Relaxed structures from a DFT study of Si2 adsorbed on Si-terminated CoSi2(111)

They can include metastable forms and reference structures, such as a clean host or a free molecule. Learned potentials proposed many of the starting structures, and made any amorphous part.

A slab (Co36Si74), relaxed in rev-vdW-DF2 with the first 54 atoms held:
110
Lattice="11.3475 0 0 -5.6737 9.8272 0 0 0 25" pbc="T T F"
Si 0 2.184 6
Si 3.783 2.184 6
Si 7.565 2.184 6
Si -1.891 5.46 6
Si 1.891 5.46 6
Si 5.674 5.46 6
Si -3.782 8.735 6
Si 0 8.735 6
Si 3.783 8.735 6
Co 1.891 1.092 6.772
Co 5.674 1.092 6.772
Co 9.456 1.092 6.772
Co 0 4.368 6.772
Co 3.783 4.368 6.772
Co 7.565 4.368 6.772
Co -1.891 7.643 6.772
Co 1.891 7.643 6.772
Co 5.674 7.643 6.772
Si 0 0 7.544
Si 3.783 0 7.544
Si 7.565 0 7.544
Si -1.891 3.276 7.544
Si 1.891 3.276 7.544
Si 5.674 3.276 7.544
Si -3.783 6.552 7.544
Si 0 6.552 7.544
Si 3.783 6.552 7.544
Si 1.891 1.092 9.088
Si 5.674 1.092 9.088
Si 9.456 1.092 9.088
Si 0 4.368 9.088
Si 3.783 4.368 9.088
Si 7.565 4.368 9.088
Si -1.891 7.643 9.088
Si 1.891 7.643 9.088
Si 5.674 7.643 9.088
Co 0 0 9.861
Co 3.783 0 9.861
Co 7.565 0 9.861
Co -1.891 3.276 9.861
Co 1.891 3.276 9.861
Co 5.674 3.276 9.861
Co -3.783 6.552 9.861
Co 0 6.552 9.861
Co 3.783 6.552 9.861
Si 0 2.184 10.633
Si 3.783 2.184 10.633
Si 7.565 2.184 10.633
Si -1.891 5.46 10.633
Si 1.891 5.46 10.633
Si 5.674 5.46 10.633
Si -3.782 8.735 10.633
Si 0 8.735 10.633
Si 3.783 8.735 10.633
Si 5.692 3.236 12.198
Si -1.876 3.268 12.18
Si 1.914 3.268 12.18
Si -3.777 6.555 12.191
Si 0.02 6.552 12.179
Si 3.815 6.555 12.19
Si -5.654 9.817 12.174
Si -1.88 9.817 12.193
Si 1.92 9.816 12.189
Co 0.016 2.172 12.916
Co 5.691 5.424 12.929
Co -1.891 5.462 12.925
Co 1.926 5.465 12.925
Co 0.017 8.733 12.94
Co 3.779 2.163 12.97
Co 7.602 2.162 12.971
Co -3.775 8.737 12.96
Co 3.811 8.737 12.961
Si 0.015 4.393 13.645
Si 5.686 1.086 13.716
Si 7.585 4.349 13.718
Si 3.788 4.35 13.72
Si -1.88 7.644 13.712
Si 1.907 7.647 13.714
Si 5.688 7.612 13.714
Si 1.884 1.083 13.756
Si 9.489 1.083 13.757
Si 0.009 2.287 15.139
Si 5.682 5.381 15.229
Si -1.892 5.481 15.222
Si 1.912 5.482 15.222
Si 3.747 2.143 15.287
Si 7.622 2.143 15.287
Si -3.793 8.744 15.266
Si 0.012 8.737 15.251
Si 3.812 8.745 15.267
Co 0.009 4.457 15.934
Co 5.684 1.089 16.021
Co 3.776 4.332 16.038
Co 7.587 4.331 16.036
Co 5.683 7.515 16.014
Co -1.9 7.655 16.029
Co 1.919 7.657 16.031
Co 1.771 1.116 16.138
Co 9.595 1.116 16.139
Si 3.765 0.006 16.689
Si 7.594 0.007 16.689
Si 5.677 3.266 16.685
Si -3.759 6.519 16.668
Si 3.772 6.516 16.666
Si 0.01 6.611 16.689
Si -1.879 3.363 16.784
Si 1.893 3.364 16.781
Si 5.679 9.504 16.83
Si 0.012 1.817 17.663
Si -0.007 4.16 18.363

A slab (Co36Si74), relaxed in rev-vdW-DF2 with the first 54 atoms held:
110
Lattice="11.3475 0 0 -5.6737 9.8272 0 0 0 25" pbc="T T F"
Si 0 2.184 6
Si 3.783 2.184 6
Si 7.565 2.184 6
Si -1.891 5.46 6
Si 1.891 5.46 6
Si 5.674 5.46 6
Si -3.782 8.735 6
Si 0 8.735 6
Si 3.783 8.735 6
Co 1.891 1.092 6.772
Co 5.674 1.092 6.772
Co 9.456 1.092 6.772
Co 0 4.368 6.772
Co 3.783 4.368 6.772
Co 7.565 4.368 6.772
Co -1.891 7.643 6.772
Co 1.891 7.643 6.772
Co 5.674 7.643 6.772
Si 0 0 7.544
Si 3.783 0 7.544
Si 7.565 0 7.544
Si -1.891 3.276 7.544
Si 1.891 3.276 7.544
Si 5.674 3.276 7.544
Si -3.783 6.552 7.544
Si 0 6.552 7.544
Si 3.783 6.552 7.544
Si 1.891 1.092 9.088
Si 5.674 1.092 9.088
Si 9.456 1.092 9.088
Si 0 4.368 9.088
Si 3.783 4.368 9.088
Si 7.565 4.368 9.088
Si -1.891 7.643 9.088
Si 1.891 7.643 9.088
Si 5.674 7.643 9.088
Co 0 0 9.861
Co 3.783 0 9.861
Co 7.565 0 9.861
Co -1.891 3.276 9.861
Co 1.891 3.276 9.861
Co 5.674 3.276 9.861
Co -3.783 6.552 9.861
Co 0 6.552 9.861
Co 3.783 6.552 9.861
Si 0 2.184 10.633
Si 3.783 2.184 10.633
Si 7.565 2.184 10.633
Si -1.891 5.46 10.633
Si 1.891 5.46 10.633
Si 5.674 5.46 10.633
Si -3.782 8.735 10.633
Si 0 8.735 10.633
Si 3.783 8.735 10.633
Si 5.697 3.249 12.191
Si -1.874 3.258 12.19
Si 1.884 3.28 12.196
Si -3.756 6.537 12.18
Si 0.024 6.545 12.19
Si 3.8 6.538 12.18
Si -5.653 9.82 12.18
Si -1.856 9.82 12.191
Si 1.907 9.819 12.174
Co 3.778 2.186 12.93
Co -1.869 5.447 12.938
Co 5.69 5.431 12.925
Co -3.749 8.735 12.925
Co 3.793 8.73 12.916
Co -0.002 2.162 12.973
Co 7.588 2.162 12.959
Co 1.91 5.472 12.973
Co 0.031 8.727 12.959
Si 5.712 7.621 13.647
Si 1.892 1.084 13.722
Si 5.669 1.095 13.709
Si 0.012 4.361 13.719
Si 3.79 4.371 13.721
Si 7.584 4.356 13.711
Si -1.871 7.634 13.711
Si 9.457 1.071 13.76
Si 1.91 7.653 13.76
Si 3.878 8.68 15.137
Si 3.73 2.214 15.23
Si 5.7 5.434 15.223
Si -3.747 8.726 15.223
Si -0.043 2.158 15.292
Si 7.581 2.156 15.266
Si -1.874 5.45 15.251
Si 1.892 5.511 15.292
Si 0.032 8.736 15.265
Co 5.755 7.598 15.937
Co 1.869 1.091 16.039
Co 5.58 1.146 16.007
Co 7.578 4.34 16.026
Co 0.007 4.364 16.024
Co 3.772 4.387 16.039
Co -1.86 7.647 16.026
Co 9.428 0.963 16.144
Co 1.99 7.733 16.143
Si 1.888 3.277 16.684
Si 5.664 3.301 16.663
Si 9.457 3.251 16.693
Si -3.724 6.518 16.683
Si 0.023 6.564 16.693
Si -1.917 9.824 16.665
Si 7.303 0.151 16.819
Si 3.871 6.498 16.788
Si -5.584 9.778 16.789
Si 3.491 8.909 17.654
Si 5.502 7.741 18.372

A slab (Co36Si74), relaxed in rev-vdW-DF2 with the first 54 atoms held:
110
Lattice="11.3475 0 0 -5.6737 9.8272 0 0 0 25" pbc="T T F"
Si 0 2.184 6
Si 3.783 2.184 6
Si 7.565 2.184 6
Si -1.891 5.46 6
Si 1.891 5.46 6
Si 5.674 5.46 6
Si -3.782 8.735 6
Si 0 8.735 6
Si 3.783 8.735 6
Co 1.891 1.092 6.772
Co 5.674 1.092 6.772
Co 9.456 1.092 6.772
Co 0 4.368 6.772
Co 3.783 4.368 6.772
Co 7.565 4.368 6.772
Co -1.891 7.643 6.772
Co 1.891 7.643 6.772
Co 5.674 7.643 6.772
Si 0 0 7.544
Si 3.783 0 7.544
Si 7.565 0 7.544
Si -1.891 3.276 7.544
Si 1.891 3.276 7.544
Si 5.674 3.276 7.544
Si -3.783 6.552 7.544
Si 0 6.552 7.544
Si 3.783 6.552 7.544
Si 1.891 1.092 9.088
Si 5.674 1.092 9.088
Si 9.456 1.092 9.088
Si 0 4.368 9.088
Si 3.783 4.368 9.088
Si 7.565 4.368 9.088
Si -1.891 7.643 9.088
Si 1.891 7.643 9.088
Si 5.674 7.643 9.088
Co 0 0 9.861
Co 3.783 0 9.861
Co 7.565 0 9.861
Co -1.891 3.276 9.861
Co 1.891 3.276 9.861
Co 5.674 3.276 9.861
Co -3.783 6.552 9.861
Co 0 6.552 9.861
Co 3.783 6.552 9.861
Si 0 2.184 10.633
Si 3.783 2.184 10.633
Si 7.565 2.184 10.633
Si -1.891 5.46 10.633
Si 1.891 5.46 10.633
Si 5.674 5.46 10.633
Si -3.782 8.735 10.633
Si 0 8.735 10.633
Si 3.783 8.735 10.633
Si 0.006 0.003 12.191
Si 3.803 0.001 12.179
Si 7.598 0.003 12.19
Si -1.871 3.265 12.174
Si 1.904 3.266 12.193
Si 5.704 3.264 12.189
Si -3.766 6.543 12.18
Si 0.023 6.544 12.18
Si 3.802 6.511 12.198
Co 3.801 2.182 12.94
Co -1.874 5.447 12.917
Co -3.781 8.737 12.925
Co 0.035 8.74 12.924
Co 3.8 8.7 12.929
Co 0.009 2.186 12.96
Co 7.594 2.186 12.961
Co 1.888 5.439 12.97
Co 5.712 5.438 12.971
Si -1.876 7.669 13.646
Si 1.903 1.092 13.712
Si 5.69 1.095 13.714
Si 9.471 1.06 13.713
Si 3.796 4.362 13.717
Si 1.897 7.626 13.72
Si 5.695 7.626 13.718
Si -0.006 4.358 13.757
Si 7.598 4.358 13.758
Si -1.882 5.562 15.14
Si 3.792 8.657 15.229
Si -3.782 8.756 15.222
Si 0.021 8.758 15.221
Si -0.009 2.193 15.266
Si 3.795 2.186 15.251
Si 7.594 2.193 15.266
Si 1.857 5.419 15.287
Si 5.732 5.418 15.287
Co -1.88 7.732 15.935
Co 9.466 0.964 16.014
Co 1.883 1.102 16.029
Co 5.703 1.105 16.031
Co 3.793 4.364 16.021
Co 1.885 7.608 16.039
Co 5.696 7.607 16.035
Co -0.119 4.392 16.14
Co 7.704 4.393 16.139
Si 3.793 0.06 16.689
Si 1.875 3.281 16.69
Si 5.703 3.283 16.69
Si 3.786 6.542 16.685
Si -5.65 9.794 16.668
Si 1.881 9.792 16.666
Si 9.462 2.954 16.826
Si -3.77 6.64 16.784
Si 0.005 6.639 16.783
Si -1.876 5.095 17.663
Si -1.901 7.437 18.363
